Relaxed point defects in Sc2GeTe4 (C2/m)

Each is one defect in a periodic cell, named by the atoms that it adds and removes. Nearby atoms may have rearranged, and its site needn't be the most stable one. Unless it was free, the lattice is the bulk crystal's, which may come from another functional.

Mg in place of one Sc atom (Ge8MgSc15Te32, charge +1), loosely relaxed in r2SCAN+rVV10:
56
Lattice="3.1655 8.2787 -6.4775 3.1655 -8.2787 -6.4775 -12.2525 0 -6.4178" pbc="T T T"
Te -4.993 0.177 -16.405
Sc -4.358 -2.094 -14.626
Sc -4.704 2.283 -14.466
Te -6.931 -6.194 -13.149
Te -6.906 -2.019 -13.122
Te 0.766 0.013 -13.096
Te -6.954 6.159 -13.135
Te -7.065 2.06 -12.978
Ge -1.334 -2.09 -12.884
Ge -1.402 2.051 -12.933
Te -3.564 -4.179 -12.695
Te -3.555 0.062 -12.694
Te -3.531 4.196 -12.7
Mg -5.678 7.901 -11.281
Sc -6.101 -4.127 -11.178
Sc 1.745 -2.045 -11.122
Sc -5.986 -0.026 -11.082
Sc 1.772 2.079 -11.141
Sc -5.981 4.156 -11.078
Te -1.006 -6.215 -9.968
Te -8.756 -4.09 -9.957
Te -0.959 -2.072 -9.961
Te -8.704 0.014 -9.955
Te -0.956 2.078 -10.037
Te -0.956 6.249 -9.992
Te -8.675 4.281 -9.942
Te -5.423 -6.442 -9.441
Te 2.755 -4.136 -9.441
Te -4.96 -2.186 -9.414
Te 2.796 0.01 -9.425
Te -4.959 2.038 -9.401
Te 2.734 4.138 -9.4
Te -4.859 6.074 -9.327
Sc 0.04 -4.161 -8.259
Sc -7.663 -2.069 -8.27
Sc 0.069 -0.004 -8.292
Sc -7.676 2.108 -8.301
Sc 0.022 4.173 -8.291
Ge 3.172 -4.195 -6.571
Te -2.376 -4.142 -6.6
Te -2.373 0.014 -6.627
Te -2.391 4.152 -6.597
Ge -4.49 -1.982 -6.479
Ge -4.525 2.092 -6.479
Ge 3.088 4.165 -6.466
Ge 3.081 -0.061 -6.449
Ge -12.111 0.03 -6.438
Te -6.636 0.032 -6.381
Te 1.056 -6.21 -6.298
Te 0.989 -2.08 -6.31
Te 0.957 2.078 -6.314
Te 1.004 6.24 -6.303
Sc -1.416 -2.07 -4.632
Sc -1.455 2.066 -4.621
Te -0.392 0.006 -2.915
Sc -3.107 0.014 -1.773

Mg in place of one Sc atom (Ge16MgSc31Te64, charge -1), relaxed in r2SCAN+rVV10:
112
Lattice="-12.2525 -8.2787 -6.4178 12.2525 -8.2787 6.4178 -6.3309 -8.2787 12.9549" pbc="T T T"
Ge -12.127 -8.277 -6.329
Mg -9.153 -8.276 -4.502
Te -8.106 -10.385 -2.888
Te -8.104 -6.167 -2.889
Sc -10.805 -10.337 -1.782
Te -5.545 -12.419 -0.135
Te -5.564 -8.276 -0.144
Ge -7.705 -14.482 0.04
Ge -7.719 -10.36 -0.013
Ge -0.001 -8.28 -0.001
Ge -15.407 -12.41 0.061
Te -2.139 -14.491 0.179
Te -9.868 -12.421 0.204
Te -2.16 -10.345 0.176
Te -9.863 -8.278 0.187
Te -2.159 -6.213 0.176
Te -2.139 -2.067 0.179
Sc -4.587 -14.481 1.813
Sc 3.123 -12.41 1.803
Sc -4.607 -10.337 1.812
Sc 3.115 -8.276 1.783
Sc -4.605 -6.212 1.811
Sc 3.122 -4.14 1.803
Sc -12.302 -12.416 1.851
Te 0.425 -12.421 2.946
Te 0.424 -4.14 2.946
Te 0.345 -16.559 2.984
Te -7.281 -14.484 2.989
Te -7.283 -10.348 2.997
Te 0.426 -8.281 2.954
Te -3.579 -16.553 3.533
Te -3.578 -12.41 3.529
Te 4.138 -10.33 3.507
Te -3.574 -8.274 3.526
Te 4.136 -6.22 3.507
Te -3.578 -4.14 3.53
Te -11.284 -14.489 3.565
Te -11.281 -10.35 3.565
Sc 1.449 -14.501 4.636
Sc -6.269 -16.559 4.699
Sc -13.978 -14.489 4.719
Sc -6.27 -12.407 4.707
Sc 1.443 -10.354 4.667
Sc -6.265 -8.279 4.702
Sc 1.442 -6.207 4.667
Te -0.99 -18.628 6.317
Te -8.714 -16.556 6.345
Te -0.989 -14.485 6.316
Te -8.708 -12.415 6.35
Te 6.709 -12.414 6.283
Te -1 -10.35 6.312
Te 6.716 -8.277 6.285
Te -1 -6.205 6.312
Ge 4.533 -14.474 6.402
Ge -10.915 -18.579 6.519
Ge -3.145 -16.557 6.479
Ge -10.913 -14.536 6.52
Ge -3.156 -12.426 6.48
Ge -10.859 -10.361 6.524
Ge 4.55 -10.353 6.457
Ge -3.161 -8.279 6.481
Te 2.384 -12.412 6.624
Te 2.389 -8.279 6.62
Te -5.319 -18.624 6.654
Te -13.068 -16.556 6.699
Te -5.318 -14.491 6.654
Te -13.028 -12.423 6.682
Te -5.308 -10.345 6.661
Te -5.308 -6.211 6.66
Sc 7.667 -10.347 8.231
Sc -7.769 -18.628 8.294
Sc -0.047 -16.554 8.269
Sc -7.768 -14.48 8.295
Sc -0.05 -12.415 8.269
Sc -7.754 -10.334 8.299
Sc -0.052 -8.276 8.264
Te -2.743 -20.695 9.435
Te -2.739 -16.56 9.434
Te 4.971 -14.491 9.414
Te -2.742 -12.426 9.436
Te 4.971 -10.355 9.405
Te -2.746 -8.282 9.429
Te -10.452 -18.631 9.469
Te -10.453 -14.487 9.47
Te -6.737 -20.692 10.003
Te -6.749 -16.554 10.006
Te 0.971 -14.48 9.983
Te -6.737 -12.414 10.003
Te 0.967 -10.341 9.983
Te -6.731 -8.274 10.021
Sc 5.982 -12.432 11.124
Sc -1.727 -10.351 11.139
Sc -9.423 -20.701 11.19
Sc -1.721 -18.627 11.152
Sc -9.443 -16.558 11.192
Sc -1.721 -14.493 11.153
Sc -9.422 -12.417 11.19
Te -4.154 -22.757 12.794
Te -4.162 -18.625 12.788
Te 3.54 -16.556 12.76
Te -4.163 -14.488 12.788
Te 3.543 -12.418 12.767
Te -4.158 -10.356 12.792
Ge -6.278 -20.735 12.938
Ge 1.393 -14.476 12.944
Ge -6.278 -12.378 12.939
Te -0.771 -16.558 13.107
Te -0.777 -12.413 13.102
Sc 4.498 -14.493 14.716
Te 1.808 -18.622 15.89
Te 1.808 -14.497 15.89
Sc 2.851 -16.559 17.615

Be in place of one Sc atom (BeGe8Sc15Te32, charge -1), relaxed in r2SCAN+rVV10:
56
Lattice="3.1655 8.2787 -6.4775 3.1655 -8.2787 -6.4775 -12.2525 0 -6.4178" pbc="T T T"
Te -5.407 0.006 -16.375
Be -2.999 0.007 -16.148
Sc -4.518 -2.158 -14.678
Sc -4.517 2.167 -14.677
Te -6.929 -6.167 -13.109
Te -6.954 -2.066 -13.089
Te 0.781 0.001 -13.135
Te -6.953 2.071 -13.088
Te -6.932 6.169 -13.112
Ge -1.362 -2.125 -12.979
Ge -1.36 2.126 -12.972
Te -3.527 0.002 -12.787
Te -3.529 -4.175 -12.732
Te -3.53 4.18 -12.731
Sc -6.013 -4.145 -11.156
Sc 1.754 -2.079 -11.193
Sc 1.755 2.08 -11.192
Sc -6.012 4.152 -11.156
Sc -5.969 0.002 -11.14
Te -0.946 -6.234 -10.001
Te -8.675 -4.124 -9.981
Te -0.934 -2.082 -10.005
Te -8.674 0.001 -9.98
Te -0.933 2.083 -10.004
Te -8.677 4.131 -9.983
Te -0.945 6.238 -10.001
Te 2.758 -4.148 -9.479
Te 2.759 -0.001 -9.465
Te 2.758 4.148 -9.478
Te -4.978 -6.238 -9.415
Te -4.959 -2.091 -9.44
Te -4.96 2.093 -9.441
Te -4.977 6.25 -9.419
Sc 0.054 -4.167 -8.281
Sc -7.666 -2.046 -8.254
Sc 0.049 -0.003 -8.3
Sc -7.666 2.051 -8.256
Sc 0.055 4.169 -8.281
Te -2.404 0.001 -6.67
Te -2.383 4.131 -6.651
Ge 3.22 -4.226 -6.597
Te -2.383 -4.128 -6.649
Ge 3.218 4.224 -6.596
Ge -4.621 -1.925 -6.498
Ge 3.096 0 -6.525
Ge -4.626 1.928 -6.501
Te 1.048 -6.228 -6.321
Te 0.989 -2.063 -6.346
Ge -11.987 0.001 -6.34
Te 0.987 2.063 -6.346
Te 1.049 6.231 -6.32
Te -6.763 0.002 -6.236
Sc -1.425 -2.043 -4.687
Sc -1.426 2.044 -4.688
Te -0.396 0.001 -2.96
Sc -3.076 0.002 -1.778

Be in place of one Sc atom (BeGe8Sc15Te32, charge +1), loosely relaxed in r2SCAN+rVV10:
56
Lattice="3.1655 8.2787 -6.4775 3.1655 -8.2787 -6.4775 -12.2525 0 -6.4178" pbc="T T T"
Te -4.551 0.205 -16.564
Sc -4.291 -2.085 -14.612
Sc -4.606 2.253 -14.5
Te -7.036 -6.076 -13.267
Te -6.902 -2.006 -13.17
Te 0.751 0.007 -13.099
Te -6.886 6.211 -13.073
Te -7.022 2.054 -13.03
Ge -1.385 2.061 -12.854
Ge -1.323 -2.044 -12.802
Te -3.576 -4.176 -12.688
Te -3.541 0.054 -12.671
Te -3.514 4.169 -12.701
Sc -6.12 -4.124 -11.215
Be -5.579 7.394 -11.222
Sc 1.733 -2.046 -11.141
Sc -6 -0.032 -11.086
Sc 1.747 2.112 -11.147
Sc -5.97 4.099 -11.08
Te -0.993 -2.046 -9.962
Te -8.714 0.006 -9.968
Te -0.995 2.11 -10.013
Te -0.959 6.253 -9.979
Te -1.012 -6.208 -9.935
Te -8.76 -4.129 -9.946
Te -8.65 4.305 -9.941
Te -5.351 -6.519 -9.574
Te 2.733 -4.109 -9.452
Te -4.983 -2.184 -9.413
Te 2.753 0.029 -9.443
Te 2.721 4.159 -9.401
Te -4.791 6.043 -9.396
Te -5.005 1.992 -9.348
Sc -7.665 -2.09 -8.29
Sc 0.039 0.041 -8.281
Sc -7.723 2.094 -8.27
Sc 0.029 -4.134 -8.248
Sc 0.014 4.188 -8.249
Te -2.414 -4.098 -6.618
Ge 3.163 -4.11 -6.611
Te -2.407 0.026 -6.609
Te -2.446 4.121 -6.606
Ge 3.089 -0.023 -6.482
Ge -12.061 0.132 -6.486
Ge 3.13 4.205 -6.458
Ge -4.585 -1.973 -6.433
Ge -4.58 2.04 -6.381
Te 1.035 -6.194 -6.299
Te 0.953 -2.027 -6.321
Te 0.973 2.103 -6.294
Te 0.992 6.239 -6.292
Te -6.899 -0.014 -6.243
Sc -1.43 -2.059 -4.639
Sc -1.455 2.078 -4.628
Te -0.393 0.014 -2.908
Sc -3.105 0.009 -1.753

As in place of one Te atom (AsGe8Sc16Te31, charge +1), relaxed in r2SCAN+rVV10:
56
Lattice="3.1655 8.2787 -6.4775 3.1655 -8.2787 -6.4775 -12.2525 0 -6.4178" pbc="T T T"
As -4.668 0.356 -16.34
Sc -4.342 -1.913 -14.737
Sc -4.759 2.228 -14.46
Te -6.917 -6.232 -13.192
Te -6.99 6.12 -13.192
Te -6.89 -2.016 -13.14
Te 0.76 0.001 -13.089
Te -7.097 2.045 -12.956
Ge -9.001 -8.174 -12.851
Ge -1.363 -2.076 -12.89
Te -3.568 -4.136 -12.757
Ge -1.411 2.026 -12.83
Te -3.521 4.16 -12.712
Te -3.529 0.047 -12.633
Sc -5.798 7.964 -11.433
Sc -6.098 -4.138 -11.208
Sc 1.74 -2.054 -11.126
Sc -5.976 -0.044 -11.06
Sc 1.754 2.072 -11.126
Sc -5.975 4.131 -11.097
Te -1.02 -6.215 -9.964
Te -8.747 -4.104 -9.955
Te -0.982 -2.076 -9.975
Te -0.974 2.075 -9.994
Te -0.948 6.229 -9.989
Te -8.687 -0.001 -9.944
Te -8.659 4.308 -9.929
Te -5.496 -6.505 -9.494
Te 2.751 -4.139 -9.43
Te -4.96 -2.21 -9.42
Te 2.777 0.001 -9.421
Te -4.943 2.057 -9.402
Te 2.735 4.124 -9.387
Te -4.832 6.136 -9.434
Sc 0.035 -4.157 -8.274
Sc -7.648 -2.104 -8.271
Sc 0.055 -0.017 -8.287
Sc -7.657 2.117 -8.302
Sc 0.034 4.169 -8.269
Te -2.366 -4.143 -6.603
Te -2.37 0.004 -6.604
Te -2.396 4.154 -6.611
Ge 3.142 -4.141 -6.532
Ge -4.463 -2.054 -6.476
Ge -4.524 2.155 -6.473
Ge 3.106 -0.085 -6.44
Te -6.586 0.013 -6.395
Ge 3.034 4.127 -6.407
Te 1.033 -6.198 -6.282
Te 1.008 -2.102 -6.299
Te 0.958 2.055 -6.287
Te 0.987 6.236 -6.288
Sc -1.405 -2.082 -4.616
Sc -1.457 2.058 -4.608
Te -0.402 0.004 -2.867
Sc -3.128 0.009 -1.768

As in place of one Te atom (AsGe16Sc32Te63, charge -1), relaxed in r2SCAN+rVV10:
112
Lattice="-12.2525 -8.2787 -6.4178 12.2525 -8.2787 6.4178 -6.3309 -8.2787 12.9549" pbc="T T T"
Te -8.092 -10.35 -2.923
Te -8.092 -6.202 -2.925
Sc -10.794 -10.339 -1.773
Te -5.539 -12.423 -0.127
Te -5.542 -8.28 -0.123
Ge -7.699 -14.489 0.035
Ge -7.698 -10.354 0.03
Ge -7.697 -6.206 0.027
Te -2.154 -14.491 0.165
Te -9.864 -12.421 0.194
Te -2.153 -10.358 0.177
Te -9.858 -8.28 0.193
Te -2.152 -6.203 0.177
Te -2.155 -2.067 0.164
Sc -4.585 -14.483 1.828
Sc 3.119 -12.417 1.779
Sc -4.595 -10.354 1.826
Sc 3.119 -8.275 1.769
Sc -4.596 -6.198 1.824
Sc 3.121 -4.136 1.78
Sc -12.303 -12.433 1.857
Te 0.504 -16.558 2.915
Te 0.424 -12.432 2.944
Te 0.424 -8.281 2.942
Te 0.426 -4.132 2.944
Te -7.283 -14.492 2.983
Te -7.293 -10.354 2.984
Te -3.566 -16.553 3.538
Te -3.578 -12.413 3.545
Te 4.136 -10.341 3.494
Te -3.576 -8.275 3.527
Te 4.137 -6.209 3.494
Te -3.577 -4.138 3.544
Te -11.268 -14.5 3.563
Te -11.283 -10.354 3.56
Sc 1.46 -14.501 4.646
Sc -6.278 -16.559 4.708
Sc -6.29 -12.416 4.724
Sc 1.44 -10.354 4.658
Sc -6.277 -8.281 4.701
Sc 1.441 -6.208 4.658
Sc -13.955 -14.583 4.763
Te -0.979 -18.626 6.316
Te -8.721 -16.556 6.346
Te -0.979 -14.489 6.313
Te -8.712 -12.417 6.349
Te 6.714 -12.413 6.29
Te -0.994 -10.352 6.307
Te 6.723 -8.278 6.286
Te -0.993 -6.205 6.309
Ge -3.157 -20.687 6.502
Ge -11.149 -18.371 6.523
Ge -18.542 -16.558 6.54
Ge -3.157 -16.559 6.485
Ge -11.152 -14.749 6.523
Ge -3.158 -12.427 6.502
Ge -10.852 -10.39 6.508
Ge 4.554 -10.348 6.452
Ge -3.159 -8.278 6.464
As -13.082 -16.559 6.576
Te 2.391 -12.415 6.611
Te 2.391 -8.279 6.607
Te -5.326 -18.623 6.658
Te -5.324 -14.493 6.657
Te -13.038 -12.437 6.673
Te -5.301 -10.341 6.653
Te -5.302 -6.216 6.654
Sc -15.296 -16.557 8.232
Sc 7.667 -10.347 8.247
Sc -7.811 -18.63 8.263
Sc -0.048 -16.556 8.264
Sc -7.809 -14.479 8.262
Sc -0.049 -12.401 8.272
Sc -7.759 -10.358 8.269
Sc -0.047 -8.276 8.251
Te -2.725 -20.736 9.447
Te -2.742 -16.562 9.429
Te 4.959 -14.491 9.4
Te -2.721 -12.383 9.444
Te 4.97 -10.351 9.401
Te -2.751 -8.282 9.403
Te -10.476 -18.616 9.475
Te -10.474 -14.507 9.473
Te -6.751 -20.683 9.999
Te -6.764 -16.554 9.989
Te 0.968 -14.477 9.977
Te -6.751 -12.425 10
Te 0.981 -10.331 9.98
Te -6.738 -8.274 9.995
Sc -1.726 -18.643 11.144
Sc -1.727 -14.478 11.142
Sc 5.963 -12.428 11.141
Sc -9.441 -20.692 11.165
Sc -9.438 -16.56 11.176
Sc -9.44 -12.429 11.166
Sc -1.704 -10.257 11.182
Te -4.147 -22.775 12.785
Te -4.17 -18.63 12.782
Te 3.536 -16.557 12.751
Te -4.171 -14.484 12.781
Te 3.54 -12.417 12.766
Te -4.149 -10.342 12.786
Ge -6.331 -20.701 12.942
Ge -6.33 -16.558 12.928
Ge 1.4 -14.446 12.924
Ge -6.332 -12.415 12.941
Te -0.781 -16.557 13.084
Te -0.786 -12.399 13.088
Sc 4.492 -14.473 14.687
Te 1.796 -18.632 15.874
Te 1.793 -14.491 15.873
Sc 2.833 -16.559 17.576

Sb in place of one Te atom (Ge8SbSc16Te31, charge +1), relaxed in r2SCAN+rVV10:
56
Lattice="3.1655 8.2787 -6.4775 3.1655 -8.2787 -6.4775 -12.2525 0 -6.4178" pbc="T T T"
Sc -2.932 -0.002 -17.627
Te -5.578 -0.004 -16.411
Sc -4.498 -1.99 -14.666
Sc -4.496 1.984 -14.669
Te -6.946 -6.156 -13.106
Te 0.858 0.001 -13.081
Te -6.949 6.153 -13.106
Te -6.933 -2.03 -12.972
Te -6.933 2.03 -12.972
Ge -1.268 -2.035 -12.924
Ge -1.269 2.04 -12.923
Te -3.476 -4.037 -12.656
Te -3.493 0 -12.706
Te -3.482 4.036 -12.661
Sc -5.993 -4.214 -11.118
Sc 1.759 -2.108 -11.104
Sc 1.76 2.109 -11.106
Sc -5.992 4.206 -11.113
Sc -5.878 -0.001 -11.034
Te -0.98 -6.223 -9.997
Te -8.73 -4.266 -9.975
Te -0.946 -2.069 -9.997
Te -0.945 2.072 -9.998
Te -8.726 4.257 -9.974
Te -0.982 6.223 -9.997
Te -4.966 -6.283 -9.432
Te 2.761 -4.177 -9.43
Te -4.922 -2.187 -9.395
Te -8.314 0.002 -9.359
Te 2.795 -0.001 -9.364
Te -4.913 2.18 -9.394
Te 2.76 4.176 -9.432
Te -4.969 6.278 -9.431
Sc 0.035 -4.173 -8.283
Sc 0.026 0 -8.268
Sc 0.035 4.172 -8.283
Sc -7.631 -2.496 -8.171
Sc -7.623 2.494 -8.166
Te -2.421 0 -6.679
Te -2.387 -4.134 -6.634
Ge -4.646 -1.981 -6.576
Sb -6.922 -0.003 -6.637
Ge 3.098 0.002 -6.575
Ge -4.645 1.984 -6.574
Te -2.386 4.135 -6.634
Ge 3.152 -4.158 -6.518
Ge 3.156 4.158 -6.522
Te 1.028 -6.224 -6.304
Te 0.986 -2.073 -6.317
Te 0.985 2.072 -6.318
Te 1.029 6.221 -6.301
Sc -1.469 -2.058 -4.692
Sc -1.467 2.059 -4.691
Te -0.366 -0.001 -2.995
Sc -3.089 -0.003 -1.854
Ge -0.069 -0.003 -0.07

Sb in place of one Te atom (Ge16SbSc32Te63, charge -1), relaxed in r2SCAN+rVV10:
112
Lattice="-12.2525 -8.2787 -6.4178 12.2525 -8.2787 6.4178 -6.3309 -8.2787 12.9549" pbc="T T T"
Sc -9.148 -8.277 -4.628
Te -8.137 -10.357 -2.913
Te -8.135 -6.196 -2.915
Sc -10.83 -10.348 -1.756
Te -5.561 -12.418 -0.138
Te -5.567 -8.279 -0.136
Ge -0.005 -16.556 0.004
Ge -7.72 -14.484 0.037
Ge -7.725 -10.352 0.032
Te -2.179 -14.487 0.167
Te -9.885 -12.421 0.201
Te -2.177 -10.348 0.168
Te -9.881 -8.279 0.204
Te -2.177 -6.211 0.168
Te -2.177 -2.072 0.167
Sc -4.614 -14.482 1.822
Sc 3.093 -12.412 1.784
Sc -4.613 -10.345 1.817
Sc 3.098 -8.277 1.772
Sc -4.614 -6.208 1.816
Sc 3.092 -4.139 1.783
Sc -12.329 -12.427 1.851
Te 0.401 -12.424 2.949
Te 0.404 -8.281 2.942
Te 0.401 -4.142 2.949
Te 0.39 -16.561 2.958
Te -7.303 -14.482 2.989
Te -7.301 -10.348 2.989
Te -3.6 -16.556 3.533
Te -3.589 -12.411 3.531
Te 4.114 -10.344 3.497
Te -3.593 -8.275 3.52
Te 4.114 -6.209 3.496
Te -3.59 -4.14 3.531
Te -11.292 -14.494 3.552
Te -11.306 -10.349 3.558
Sc -6.3 -16.56 4.704
Sc -13.99 -14.517 4.72
Sc 1.424 -14.495 4.661
Sc -6.284 -12.405 4.714
Sc 1.421 -10.351 4.66
Sc -6.28 -8.281 4.702
Sc 1.421 -6.213 4.661
Te -1.015 -18.624 6.313
Te -8.734 -16.557 6.337
Te -1.014 -14.489 6.312
Te -8.698 -12.393 6.347
Te 6.691 -12.416 6.278
Te -1.01 -10.352 6.303
Te 6.696 -8.277 6.282
Te -1.012 -6.203 6.301
Ge 4.529 -14.482 6.448
Ge -3.181 -20.689 6.485
Ge -11.061 -18.496 6.506
Ge -3.182 -16.555 6.484
Ge -11.06 -14.627 6.509
Ge -3.181 -12.422 6.484
Ge -10.869 -10.382 6.509
Ge 4.533 -10.347 6.455
Ge -3.174 -8.277 6.48
Te 2.369 -12.416 6.617
Te 2.374 -8.279 6.614
Te -5.343 -18.627 6.657
Sb -13.051 -16.561 6.716
Te -5.343 -14.488 6.655
Te -13.052 -12.425 6.681
Te -5.305 -10.332 6.661
Te -5.308 -6.224 6.659
Sc 7.64 -10.35 8.239
Sc -7.826 -18.634 8.265
Sc -0.071 -16.555 8.265
Sc -7.822 -14.479 8.266
Sc -0.074 -12.407 8.269
Sc -7.763 -10.352 8.279
Sc -0.07 -8.275 8.251
Te -2.766 -20.704 9.429
Te -2.763 -16.562 9.434
Te 4.952 -14.494 9.406
Te -2.765 -12.417 9.428
Te 4.951 -10.36 9.405
Te -2.771 -8.281 9.41
Te -10.497 -18.626 9.467
Te -10.493 -14.498 9.467
Te -6.765 -20.684 10.002
Te -6.784 -16.558 9.986
Te 0.95 -14.484 9.976
Te -6.765 -12.429 10.005
Te 0.959 -10.337 9.969
Te -6.749 -8.276 10.007
Sc -1.743 -18.638 11.147
Sc -1.743 -14.485 11.144
Sc 5.968 -12.435 11.132
Sc -1.739 -10.326 11.137
Sc -9.454 -20.691 11.162
Sc -9.461 -16.562 11.168
Sc -9.453 -12.431 11.163
Te -4.181 -22.766 12.783
Te -4.19 -18.628 12.78
Te 3.531 -16.559 12.757
Te -4.189 -14.486 12.78
Te 3.552 -12.445 12.761
Te -4.181 -10.347 12.783
Ge -6.345 -20.706 12.945
Ge -6.355 -16.557 12.931
Ge 1.385 -14.458 12.927
Ge -6.345 -12.411 12.945
Te -0.796 -16.559 13.085
Te -0.799 -12.415 13.097
Sc 4.488 -14.483 14.696
Te 1.789 -18.63 15.874
Te 1.787 -14.493 15.874
Sc 2.808 -16.561 17.582

Sn in place of one Sc atom (Ge8Sc15SnTe32, charge +1), loosely relaxed in r2SCAN+rVV10:
56
Lattice="3.1655 8.2787 -6.4775 3.1655 -8.2787 -6.4775 -12.2525 0 -6.4178" pbc="T T T"
Sn -2.809 0.005 -17.486
Te -5.522 0.003 -16.406
Sc -4.495 -2.102 -14.689
Sc -4.498 2.113 -14.689
Te -6.935 -6.213 -13.09
Te -6.946 -2.055 -13.092
Te 0.773 0.001 -13.113
Te -6.947 2.059 -13.092
Te -6.935 6.215 -13.085
Ge -1.373 -2.061 -12.898
Ge -1.375 2.061 -12.894
Te -3.525 0 -12.773
Te -3.524 -4.15 -12.736
Te -3.522 4.153 -12.733
Sc -5.999 -4.091 -11.156
Sc 1.74 -2.055 -11.141
Sc -5.96 0.001 -11.112
Sc 1.741 2.058 -11.141
Sc -5.995 4.097 -11.15
Te -0.961 -6.211 -9.983
Te -8.688 -4.141 -9.964
Te -0.962 -2.061 -9.98
Te -8.659 0.001 -9.955
Te -0.962 2.063 -9.98
Te -8.688 4.15 -9.962
Te -0.961 6.215 -9.983
Te -4.951 -6.154 -9.387
Te 2.752 -4.122 -9.428
Te -4.951 -2.074 -9.402
Te 2.752 0 -9.422
Te -4.949 2.075 -9.407
Te 2.752 4.121 -9.429
Te -4.948 6.166 -9.387
Sc 0.044 -4.141 -8.281
Sc -7.654 -2.094 -8.272
Sc 0.048 0 -8.259
Sc -7.652 2.096 -8.276
Sc 0.045 4.142 -8.281
Te -2.379 -4.134 -6.617
Te -2.377 0.001 -6.596
Te -2.377 4.134 -6.615
Ge 3.145 -4.136 -6.522
Ge 3.142 0.002 -6.463
Ge 3.147 4.14 -6.519
Ge -4.532 -2.059 -6.43
Ge -4.533 2.061 -6.426
Te 1.032 -6.231 -6.301
Te 1.013 -2.067 -6.299
Te -6.706 0.002 -6.284
Te 1.015 2.07 -6.298
Te 1.032 6.231 -6.301
Sc -1.413 -2.075 -4.643
Sc -1.413 2.076 -4.642
Te -0.391 -0.002 -2.921
Sc -3.113 0 -1.789
Ge -0.003 0.001 -0.028

Sn in place of one Sc atom (Ge8Sc15SnTe32, charge -1), relaxed in r2SCAN+rVV10:
56
Lattice="3.1655 8.2787 -6.4775 3.1655 -8.2787 -6.4775 -12.2525 0 -6.4178" pbc="T T T"
Sn -2.783 -0.015 -17.468
Te -5.614 -0.007 -16.363
Sc -4.493 -2.095 -14.73
Sc -4.501 2.079 -14.727
Te -6.943 -6.138 -13.135
Te -6.935 -2.065 -13.077
Te 0.774 -0.013 -13.111
Te -6.941 2.046 -13.073
Te -6.942 6.114 -13.135
Ge -9.041 -4.166 -12.948
Ge -1.393 -2.121 -12.912
Ge -1.402 2.101 -12.912
Ge -9.047 4.144 -12.944
Ge -9.012 8.27 -12.862
Te -3.524 -0.008 -12.773
Te -3.535 -4.177 -12.741
Te -3.534 4.153 -12.737
Sc 1.75 -2.067 -11.15
Sc 1.749 2.047 -11.152
Sc -5.987 -4.131 -11.128
Sc -5.968 -0.009 -11.123
Sc -5.985 4.108 -11.127
Te -0.952 -6.229 -9.975
Te -8.682 -4.154 -9.977
Te -0.934 -2.091 -9.962
Te -8.676 -0.012 -9.955
Te -0.934 2.072 -9.96
Te -8.678 4.13 -9.976
Te -0.948 6.212 -9.978
Te 2.759 -4.145 -9.448
Te -4.934 -2.078 -9.43
Te 2.751 -0.012 -9.42
Te -4.937 2.054 -9.423
Te 2.757 4.124 -9.447
Te -4.943 -6.099 -9.321
Te -4.938 6.075 -9.324
Sc 0.071 -4.168 -8.258
Sc -7.653 -2.089 -8.262
Sc 0.059 -0.011 -8.26
Sc -7.654 2.06 -8.261
Sc 0.069 4.151 -8.256
Te -2.362 -4.153 -6.615
Te -2.385 -0.01 -6.645
Te -2.364 4.133 -6.612
Ge -4.539 -2.039 -6.505
Ge 3.146 -0.012 -6.466
Ge -4.545 2.016 -6.494
Te -6.628 -0.014 -6.358
Te 1.044 -6.236 -6.299
Te 1.004 -2.072 -6.296
Te 1.002 2.049 -6.295
Te 1.044 6.217 -6.296
Sc -1.423 -2.067 -4.659
Sc -1.426 2.048 -4.656
Te -0.399 -0.01 -2.944
Sc -3.1 -0.01 -1.772

Sn in place of one Sc atom (Ge8Sc15SnTe32, atomic moments summing to 0.6 μB), relaxed in r2SCAN+rVV10:
56
Lattice="3.1655 8.2787 -6.4775 3.1655 -8.2787 -6.4775 -12.2525 0 -6.4178" pbc="T T T"
Sn -2.8 0.004 -17.465
Te -5.572 0.004 -16.383
Sc -4.497 -2.093 -14.711
Sc -4.499 2.102 -14.709
Te -6.942 -6.166 -13.115
Te -6.943 -2.053 -13.083
Te 0.77 0 -13.113
Te -6.945 2.058 -13.081
Te -6.942 6.17 -13.111
Ge -1.389 -2.086 -12.902
Ge -1.39 2.086 -12.899
Te -3.526 0.001 -12.77
Te -3.534 -4.155 -12.733
Te -3.532 4.158 -12.732
Sc -5.999 -4.104 -11.139
Sc 1.742 -2.056 -11.145
Sc -5.967 0.002 -11.112
Sc 1.743 2.059 -11.145
Sc -5.996 4.11 -11.135
Te -0.962 -6.217 -9.977
Te -8.691 -4.139 -9.967
Te -0.95 -2.069 -9.969
Te -8.674 0.003 -9.951
Te -0.95 2.072 -9.967
Te -8.691 4.146 -9.969
Te -0.961 6.219 -9.978
Te -4.946 -6.118 -9.351
Te 2.754 -4.129 -9.436
Te -4.945 -2.069 -9.409
Te 2.752 0 -9.422
Te -4.945 2.07 -9.41
Te 2.753 4.128 -9.436
Te -4.942 6.127 -9.352
Sc 0.053 -4.151 -8.269
Sc -7.657 -2.085 -8.264
Sc 0.053 -0.001 -8.257
Sc -7.655 2.089 -8.267
Sc 0.054 4.153 -8.269
Te -2.375 -4.136 -6.617
Te -2.384 0.002 -6.618
Te -2.374 4.139 -6.615
Ge 3.172 -4.148 -6.525
Ge -4.542 -2.041 -6.459
Ge 3.144 0.001 -6.461
Ge -4.546 2.045 -6.454
Ge 3.172 4.149 -6.522
Ge -12.22 0 -6.425
Te 1.034 -6.227 -6.301
Te 1.005 -2.066 -6.295
Te -6.671 0.003 -6.318
Te 1.005 2.067 -6.295
Te 1.033 6.23 -6.299
Sc -1.423 -2.066 -4.649
Sc -1.423 2.068 -4.649
Te -0.393 0 -2.936
Sc -3.107 0 -1.783
